Relaxed structures from a DFT study of SiH4 adsorbed on bare monoclinic WO3(001)

They can include metastable forms and reference structures, such as a clean host or a free molecule. Learned potentials proposed many of the starting structures, and made any amorphous part.

A slab (H4O96SiW32), relaxed in r2SCAN+rVV10 with the first 64 atoms held:
133
Lattice="10.4162 0 0 -0.0416 10.4161 0 0 0 33" pbc="T T F"
O 4.424 1.112 5
O 9.318 1.441 5.007
O 9.612 6.32 5
O 4.089 6.649 5.007
W 4.149 1.048 6.661
W 9.277 1.123 6.662
O 8.126 4.812 6.746
O 2.88 4.854 6.699
W 4.048 6.331 6.662
W 9.336 6.256 6.661
O 2.897 10.02 6.746
O 8.067 10.062 6.699
O 2.665 2.281 6.782
O 5.561 5.127 6.781
O 7.852 7.489 6.782
O 0.332 10.335 6.781
O 7.856 2.3 7.171
O 0.109 2.528 7.24
O 5.28 2.561 7.194
O 0.368 5.108 7.168
O 2.628 7.508 7.171
O 5.297 7.737 7.24
O 0.051 7.769 7.194
O 5.555 10.316 7.168
W 1.564 3.659 7.407
W 6.673 3.763 7.408
W 6.751 8.867 7.407
W 1.444 8.971 7.408
O 9.296 0.739 8.964
O 3.805 1.02 8.976
O 4.067 5.947 8.964
O 8.992 6.228 8.976
O 1.916 3.687 9.095
O 6.723 4.072 9.104
O 7.103 8.895 9.095
O 1.494 9.28 9.104
W 4.215 0.994 10.665
W 9.344 1.102 10.664
O 0.459 2.131 10.727
O 5.624 2.179 10.667
O 8.207 2.538 10.728
O 0.05 4.708 10.725
W 9.402 6.202 10.665
W 4.115 6.31 10.664
O 5.646 7.339 10.727
O 0.395 7.387 10.667
O 2.978 7.746 10.728
O 5.237 9.916 10.725
O 3.039 2.491 11.233
O 5.211 4.751 11.222
O 2.626 5.152 11.223
O 8.226 7.699 11.233
O -0.018 9.959 11.222
O 7.813 10.36 11.223
W 1.601 3.622 11.293
W 6.707 3.693 11.293
O 7.883 5.107 11.284
W 6.788 8.83 11.293
W 1.478 8.902 11.293
O 2.654 10.315 11.284
O 4.554 1.029 12.857
O 9.432 1.367 12.868
O 9.741 6.237 12.857
O 4.203 6.575 12.868
O 6.737 3.252 12.977
O 1.201 3.592 12.987
O 1.509 8.46 12.977
O 6.389 8.799 12.988
W 9.464 0.921 14.549
W 4.148 0.99 14.549
W 9.336 6.196 14.55
O 8.25 9.929 14.55
O 2.721 2.137 14.606
O 3.06 4.724 14.559
O 8.319 4.671 14.61
O 5.74 5.083 14.625
W 4.236 6.13 14.555
O 7.91 7.342 14.61
O 3.089 9.883 14.61
O 0.511 10.292 14.615
O 7.968 2.083 15.115
O 5.295 2.492 15.126
O 0.482 5.126 15.119
O 2.743 7.299 15.121
O 0.066 7.697 15.124
O 5.67 10.335 15.116
O 0.13 2.442 15.179
W 6.821 3.511 15.18
W 1.536 3.623 15.178
O 5.324 7.651 15.186
W 1.589 8.722 15.177
W 6.726 8.835 15.176
O 9.458 0.535 16.738
O 3.826 0.931 16.738
O 4.224 5.75 16.743
O 9.015 6.132 16.741
O 1.944 3.592 16.867
O 6.887 3.877 16.88
O 7.156 8.827 16.863
O 1.636 9.106 16.874
W 9.513 0.844 18.436
W 4.185 0.963 18.424
W 4.288 6.074 18.443
W 9.374 6.167 18.428
O 5.646 2.082 18.59
O 0.416 7.288 18.587
O 5.692 7.274 18.565
O 3.084 7.544 18.593
O 0.477 2.048 18.657
O 8.319 2.308 18.67
O 0.145 4.708 18.673
O 5.342 9.925 18.654
O 5.386 4.684 19.043
O 3.092 2.339 19.056
O 2.803 5.018 19.065
O 8.281 7.544 19.059
O 0.151 9.892 19.072
O 2.834 10.182 19.146
O 8.005 10.223 19.116
W 6.905 3.484 19.167
W 1.609 3.582 19.172
O 8.06 4.969 19.153
W 1.681 8.692 19.153
W 6.793 8.783 19.152
H 4.255 6.642 20.628
O 6.845 3.163 20.824
O 1.349 3.525 20.839
O 1.671 8.335 20.804
O 6.472 8.679 20.809
H 6.272 5.9 21.714
Si 4.81 6 21.872
H 4.174 4.671 21.988
H 4.424 6.9 22.978

A slab (H4O96SiW32), relaxed in r2SCAN+rVV10 with the first 64 atoms held:
133
Lattice="10.4162 0 0 -0.0416 10.4161 0 0 0 33" pbc="T T F"
O 4.424 1.112 5
O 9.318 1.441 5.007
O 9.612 6.32 5
O 4.089 6.649 5.007
W 4.149 1.048 6.661
W 9.277 1.123 6.662
O 8.126 4.812 6.746
O 2.88 4.854 6.699
W 4.048 6.331 6.662
W 9.336 6.256 6.661
O 2.897 10.02 6.746
O 8.067 10.062 6.699
O 2.665 2.281 6.782
O 5.561 5.127 6.781
O 7.852 7.489 6.782
O 0.332 10.335 6.781
O 7.856 2.3 7.171
O 0.109 2.528 7.24
O 5.28 2.561 7.194
O 0.368 5.108 7.168
O 2.628 7.508 7.171
O 5.297 7.737 7.24
O 0.051 7.769 7.194
O 5.555 10.316 7.168
W 1.564 3.659 7.407
W 6.673 3.763 7.408
W 6.751 8.867 7.407
W 1.444 8.971 7.408
O 9.296 0.739 8.964
O 3.805 1.02 8.976
O 4.067 5.947 8.964
O 8.992 6.228 8.976
O 1.916 3.687 9.095
O 6.723 4.072 9.104
O 7.103 8.895 9.095
O 1.494 9.28 9.104
W 4.215 0.994 10.665
W 9.344 1.102 10.664
O 0.459 2.131 10.727
O 5.624 2.179 10.667
O 8.207 2.538 10.728
O 0.05 4.708 10.725
W 9.402 6.202 10.665
W 4.115 6.31 10.664
O 5.646 7.339 10.727
O 0.395 7.387 10.667
O 2.978 7.746 10.728
O 5.237 9.916 10.725
O 3.039 2.491 11.233
O 5.211 4.751 11.222
O 2.626 5.152 11.223
O 8.226 7.699 11.233
O -0.018 9.959 11.222
O 7.813 10.36 11.223
W 1.601 3.622 11.293
W 6.707 3.693 11.293
O 7.883 5.107 11.284
W 6.788 8.83 11.293
W 1.478 8.902 11.293
O 2.654 10.315 11.284
O 4.554 1.029 12.857
O 9.432 1.367 12.868
O 9.741 6.237 12.857
O 4.203 6.575 12.868
O 6.737 3.252 12.977
O 1.202 3.589 12.988
O 1.508 8.461 12.977
O 6.391 8.796 12.988
W 9.462 0.92 14.55
W 4.153 0.985 14.55
W 4.234 6.128 14.549
O 2.723 2.128 14.609
O 3.065 4.718 14.551
O 8.322 4.672 14.616
O 5.742 5.084 14.621
W 9.343 6.193 14.555
O 7.915 7.341 14.622
O 3.093 9.878 14.605
O 8.25 9.927 14.552
O 0.511 10.291 14.623
O 7.968 2.086 15.113
O 5.294 2.49 15.125
O 0.49 5.123 15.118
O 2.742 7.294 15.114
O 0.071 7.697 15.131
O 5.674 10.334 15.111
O 0.133 2.441 15.183
W 6.818 3.512 15.18
W 1.541 3.616 15.176
O 5.322 7.649 15.182
W 1.593 8.722 15.179
W 6.727 8.828 15.179
O 9.442 0.543 16.731
O 3.835 0.914 16.746
O 4.222 5.751 16.728
O 9.034 6.125 16.757
O 1.97 3.586 16.862
O 6.872 3.879 16.88
O 7.134 8.822 16.87
O 1.664 9.104 16.875
W 4.194 0.947 18.433
W 9.5 0.854 18.427
W 4.277 6.066 18.423
W 9.405 6.159 18.448
O 0.437 7.303 18.53
O 0.478 2.043 18.648
O 5.638 2.086 18.591
O 0.166 4.686 18.601
O 5.667 7.263 18.637
O 8.313 2.317 18.665
O 3.094 7.529 18.667
O 5.339 9.919 18.683
O 8.281 7.555 19.03
O 3.09 2.329 19.072
O 5.371 4.696 19.06
O 2.812 5.021 19.085
O 8.052 4.968 19.138
O 0.141 9.894 19.05
O 7.999 10.233 19.11
W 6.893 3.495 19.166
W 1.618 3.569 19.158
W 1.665 8.701 19.16
W 6.81 8.773 19.174
O 2.828 10.18 19.163
H 10.011 6.186 20.628
O 6.845 3.173 20.824
O 1.31 3.545 20.819
O 1.587 8.35 20.81
O 6.534 8.69 20.838
H 9.138 4.329 21.892
Si 9.35 5.787 21.92
H 8.075 6.529 21.999
H 10.295 6.196 22.979

A slab (H4O96SiW32), relaxed in r2SCAN+rVV10 with the first 64 atoms held:
133
Lattice="10.4162 0 0 -0.0416 10.4161 0 0 0 33" pbc="T T F"
O 4.424 1.112 5
O 9.318 1.441 5.007
O 9.612 6.32 5
O 4.089 6.649 5.007
W 4.149 1.048 6.661
W 9.277 1.123 6.662
O 8.126 4.812 6.746
O 2.88 4.854 6.699
W 4.048 6.331 6.662
W 9.336 6.256 6.661
O 2.897 10.02 6.746
O 8.067 10.062 6.699
O 2.665 2.281 6.782
O 5.561 5.127 6.781
O 7.852 7.489 6.782
O 0.332 10.335 6.781
O 7.856 2.3 7.171
O 0.109 2.528 7.24
O 5.28 2.561 7.194
O 0.368 5.108 7.168
O 2.628 7.508 7.171
O 5.297 7.737 7.24
O 0.051 7.769 7.194
O 5.555 10.316 7.168
W 1.564 3.659 7.407
W 6.673 3.763 7.408
W 6.751 8.867 7.407
W 1.444 8.971 7.408
O 9.296 0.739 8.964
O 3.805 1.02 8.976
O 4.067 5.947 8.964
O 8.992 6.228 8.976
O 1.916 3.687 9.095
O 6.723 4.072 9.104
O 7.103 8.895 9.095
O 1.494 9.28 9.104
W 4.215 0.994 10.665
W 9.344 1.102 10.664
O 0.459 2.131 10.727
O 5.624 2.179 10.667
O 8.207 2.538 10.728
O 0.05 4.708 10.725
W 9.402 6.202 10.665
W 4.115 6.31 10.664
O 5.646 7.339 10.727
O 0.395 7.387 10.667
O 2.978 7.746 10.728
O 5.237 9.916 10.725
O 3.039 2.491 11.233
O 5.211 4.751 11.222
O 2.626 5.152 11.223
O 8.226 7.699 11.233
O -0.018 9.959 11.222
O 7.813 10.36 11.223
W 1.601 3.622 11.293
W 6.707 3.693 11.293
O 7.883 5.107 11.284
W 6.788 8.83 11.293
W 1.478 8.902 11.293
O 2.654 10.315 11.284
O 4.554 1.029 12.857
O 9.432 1.367 12.868
O 9.741 6.237 12.857
O 4.203 6.575 12.868
O 6.739 3.251 12.976
O 1.201 3.589 12.988
O 1.51 8.46 12.977
O 6.389 8.797 12.988
W 9.464 0.919 14.549
W 4.152 0.989 14.55
O 3.063 4.718 14.55
W 4.235 6.126 14.549
O 2.721 2.13 14.607
O 8.321 4.674 14.617
O 5.742 5.083 14.618
W 9.341 6.197 14.555
O 7.914 7.343 14.617
O 3.094 9.88 14.608
O 8.249 9.928 14.553
O 0.511 10.29 14.619
O 7.97 2.085 15.115
O 5.294 2.491 15.12
O 0.487 5.124 15.119
O 2.744 7.293 15.118
O 0.072 7.699 15.13
O 5.671 10.334 15.115
O 0.132 2.44 15.184
W 6.821 3.511 15.179
W 1.539 3.618 15.177
O 5.322 7.648 15.182
W 1.597 8.722 15.178
W 6.724 8.83 15.179
O 9.448 0.534 16.732
O 3.833 0.93 16.748
O 4.227 5.737 16.728
O 9.027 6.135 16.752
O 1.967 3.591 16.863
O 6.87 3.874 16.879
O 7.133 8.819 16.869
O 1.665 9.111 16.873
W 9.503 0.846 18.428
W 4.187 0.962 18.436
W 4.279 6.054 18.423
W 9.398 6.176 18.442
O 0.432 7.318 18.513
O 0.473 2.049 18.642
O 5.638 2.085 18.609
O 0.167 4.703 18.607
O 5.662 7.261 18.638
O 3.094 7.526 18.648
O 8.311 2.307 18.667
O 5.335 9.922 18.676
O 8.269 7.553 19.035
O 3.082 2.333 19.071
O 5.375 4.691 19.062
O 2.813 5.02 19.095
O 8.057 4.964 19.118
W 1.676 8.696 19.149
O 0.148 9.898 19.059
O 8 10.225 19.107
W 6.907 3.495 19.172
W 1.603 3.577 19.161
W 6.791 8.782 19.17
O 2.833 10.178 19.165
H 9.993 6.145 20.627
O 6.87 3.188 20.832
O 1.291 3.54 20.82
O 1.599 8.324 20.797
O 6.518 8.699 20.835
H 9.3 8.148 21.781
Si 9.389 6.681 21.899
H 8.056 6.059 22.033
H 10.308 6.258 22.974

A slab (H4O96SiW32), relaxed in r2SCAN+rVV10 with the first 64 atoms held:
133
Lattice="10.4162 0 0 -0.0416 10.4161 0 0 0 33" pbc="T T F"
O 4.424 1.112 5
O 9.318 1.441 5.007
O 9.612 6.32 5
O 4.089 6.649 5.007
W 4.149 1.048 6.661
W 9.277 1.123 6.662
O 8.126 4.812 6.746
O 2.88 4.854 6.699
W 4.048 6.331 6.662
W 9.336 6.256 6.661
O 2.897 10.02 6.746
O 8.067 10.062 6.699
O 2.665 2.281 6.782
O 5.561 5.127 6.781
O 7.852 7.489 6.782
O 0.332 10.335 6.781
O 7.856 2.3 7.171
O 0.109 2.528 7.24
O 5.28 2.561 7.194
O 0.368 5.108 7.168
O 2.628 7.508 7.171
O 5.297 7.737 7.24
O 0.051 7.769 7.194
O 5.555 10.316 7.168
W 1.564 3.659 7.407
W 6.673 3.763 7.408
W 6.751 8.867 7.407
W 1.444 8.971 7.408
O 9.296 0.739 8.964
O 3.805 1.02 8.976
O 4.067 5.947 8.964
O 8.992 6.228 8.976
O 1.916 3.687 9.095
O 6.723 4.072 9.104
O 7.103 8.895 9.095
O 1.494 9.28 9.104
W 4.215 0.994 10.665
W 9.344 1.102 10.664
O 0.459 2.131 10.727
O 5.624 2.179 10.667
O 8.207 2.538 10.728
O 0.05 4.708 10.725
W 9.402 6.202 10.665
W 4.115 6.31 10.664
O 5.646 7.339 10.727
O 0.395 7.387 10.667
O 2.978 7.746 10.728
O 5.237 9.916 10.725
O 3.039 2.491 11.233
O 5.211 4.751 11.222
O 2.626 5.152 11.223
O 8.226 7.699 11.233
O -0.018 9.959 11.222
O 7.813 10.36 11.223
W 1.601 3.622 11.293
W 6.707 3.693 11.293
O 7.883 5.107 11.284
W 6.788 8.83 11.293
W 1.478 8.902 11.293
O 2.654 10.315 11.284
O 4.554 1.029 12.857
O 9.432 1.367 12.868
O 9.741 6.237 12.857
O 4.203 6.575 12.868
O 6.724 3.232 12.973
O 1.215 3.595 12.991
O 1.502 8.467 12.994
O 6.403 8.799 12.992
O 8.328 4.638 14.547
W 4.266 6.123 14.548
W 9.327 6.153 14.547
W 9.475 0.928 14.551
W 4.153 0.976 14.551
O 2.728 2.13 14.627
O 3.078 4.724 14.572
O 5.761 5.081 14.586
O 7.92 7.326 14.634
O 3.094 9.87 14.603
O 8.272 9.918 14.577
O 0.527 10.295 14.624
O 7.961 2.068 15.096
O 5.285 2.488 15.145
O 0.497 5.137 15.105
O 2.731 7.3 15.113
W 1.582 8.703 15.141
O 5.684 10.338 15.103
O 0.135 2.461 15.153
W 6.815 3.49 15.161
W 1.552 3.627 15.18
O 0.069 7.703 15.155
O 5.318 7.661 15.151
W 6.738 8.831 15.176
O 9.49 0.632 16.711
O 3.834 0.874 16.743
O 4.293 5.784 16.705
O 8.981 6.005 16.716
O 6.914 3.894 16.845
O 1.937 3.607 16.876
O 7.104 8.797 16.875
O 1.669 9.114 16.894
W 9.449 0.939 18.411
W 4.193 1.015 18.425
W 4.254 6.09 18.406
W 9.264 6.059 18.42
O 5.354 2.428 18.521
O 2.729 7.335 18.494
O 10.348 7.797 18.472
H 9.664 8.494 18.543
O 7.997 2.057 18.668
O 0.172 2.407 18.698
O 0.427 5.134 18.698
O 5.311 7.595 18.77
O 5.614 10.271 18.76
W 1.719 8.831 18.911
O 5.645 5.02 19.02
O 7.951 7.261 19.032
O 8.344 9.918 19.044
O 0.486 10.263 18.979
O 2.828 2.124 19.099
O 8.308 4.669 19.11
O 3.064 4.844 19.119
W 6.794 3.491 19.18
W 1.596 3.605 19.207
W 6.757 8.796 19.214
O 3.123 9.933 19.177
O 1.411 8.298 20.657
O 6.702 3.198 20.84
O 1.331 3.653 20.873
O 6.607 8.827 20.894
H 10.066 6.478 20.97
Si 0.239 7.668 21.651
H 9.61 8.694 21.848
H 0.884 7.253 22.91

A slab (H4O96SiW32), relaxed in r2SCAN+rVV10 with the first 64 atoms held:
133
Lattice="10.4162 0 0 -0.0416 10.4161 0 0 0 33" pbc="T T F"
O 4.424 1.112 5
O 9.318 1.441 5.007
O 9.612 6.32 5
O 4.089 6.649 5.007
W 4.149 1.048 6.661
W 9.277 1.123 6.662
O 8.126 4.812 6.746
O 2.88 4.854 6.699
W 4.048 6.331 6.662
W 9.336 6.256 6.661
O 2.897 10.02 6.746
O 8.067 10.062 6.699
O 2.665 2.281 6.782
O 5.561 5.127 6.781
O 7.852 7.489 6.782
O 0.332 10.335 6.781
O 7.856 2.3 7.171
O 0.109 2.528 7.24
O 5.28 2.561 7.194
O 0.368 5.108 7.168
O 2.628 7.508 7.171
O 5.297 7.737 7.24
O 0.051 7.769 7.194
O 5.555 10.316 7.168
W 1.564 3.659 7.407
W 6.673 3.763 7.408
W 6.751 8.867 7.407
W 1.444 8.971 7.408
O 9.296 0.739 8.964
O 3.805 1.02 8.976
O 4.067 5.947 8.964
O 8.992 6.228 8.976
O 1.916 3.687 9.095
O 6.723 4.072 9.104
O 7.103 8.895 9.095
O 1.494 9.28 9.104
W 4.215 0.994 10.665
W 9.344 1.102 10.664
O 0.459 2.131 10.727
O 5.624 2.179 10.667
O 8.207 2.538 10.728
O 0.05 4.708 10.725
W 9.402 6.202 10.665
W 4.115 6.31 10.664
O 5.646 7.339 10.727
O 0.395 7.387 10.667
O 2.978 7.746 10.728
O 5.237 9.916 10.725
O 3.039 2.491 11.233
O 5.211 4.751 11.222
O 2.626 5.152 11.223
O 8.226 7.699 11.233
O -0.018 9.959 11.222
O 7.813 10.36 11.223
W 1.601 3.622 11.293
W 6.707 3.693 11.293
O 7.883 5.107 11.284
W 6.788 8.83 11.293
W 1.478 8.902 11.293
O 2.654 10.315 11.284
O 4.554 1.029 12.857
O 9.432 1.367 12.868
O 9.741 6.237 12.857
O 4.203 6.575 12.868
O 6.724 3.232 12.973
O 1.215 3.595 12.991
O 1.502 8.467 12.994
O 6.403 8.799 12.992
O 8.328 4.638 14.546
W 4.267 6.123 14.548
W 9.327 6.153 14.547
W 9.475 0.928 14.552
W 4.153 0.975 14.551
O 2.728 2.13 14.628
O 3.078 4.724 14.572
O 5.762 5.081 14.586
O 7.92 7.326 14.635
O 3.094 9.869 14.603
O 8.273 9.918 14.577
O 0.527 10.295 14.623
O 7.962 2.068 15.096
O 5.285 2.488 15.146
O 0.497 5.137 15.105
O 2.731 7.3 15.114
W 1.582 8.703 15.14
O 5.684 10.338 15.103
O 0.135 2.461 15.152
W 6.815 3.49 15.161
W 1.553 3.627 15.18
O 0.069 7.703 15.155
O 5.319 7.661 15.151
W 6.738 8.831 15.176
O 9.49 0.632 16.711
O 3.835 0.873 16.744
O 4.294 5.785 16.705
O 8.98 6.003 16.716
O 6.914 3.894 16.845
O 1.937 3.607 16.876
O 7.103 8.797 16.875
O 1.67 9.115 16.893
W 9.449 0.94 18.411
W 4.193 1.014 18.427
W 4.255 6.09 18.407
W 9.265 6.059 18.42
O 5.354 2.427 18.522
O 2.729 7.335 18.494
O 10.348 7.798 18.468
H 9.663 8.494 18.537
O 7.997 2.057 18.668
O 0.172 2.407 18.698
O 0.428 5.133 18.696
O 5.311 7.595 18.772
O 5.614 10.27 18.762
W 1.718 8.83 18.91
O 5.646 5.02 19.02
O 7.951 7.261 19.031
O 8.344 9.919 19.044
O 0.486 10.262 18.98
O 2.828 2.124 19.101
O 8.309 4.668 19.111
O 3.064 4.844 19.119
W 6.794 3.49 19.18
W 1.597 3.605 19.207
W 6.758 8.796 19.215
O 3.122 9.932 19.178
O 1.407 8.293 20.655
O 6.702 3.198 20.84
O 1.331 3.655 20.873
O 6.61 8.826 20.895
H 10.052 6.481 20.952
Si 0.233 7.662 21.644
H 9.608 8.689 21.852
H 0.876 7.23 22.898
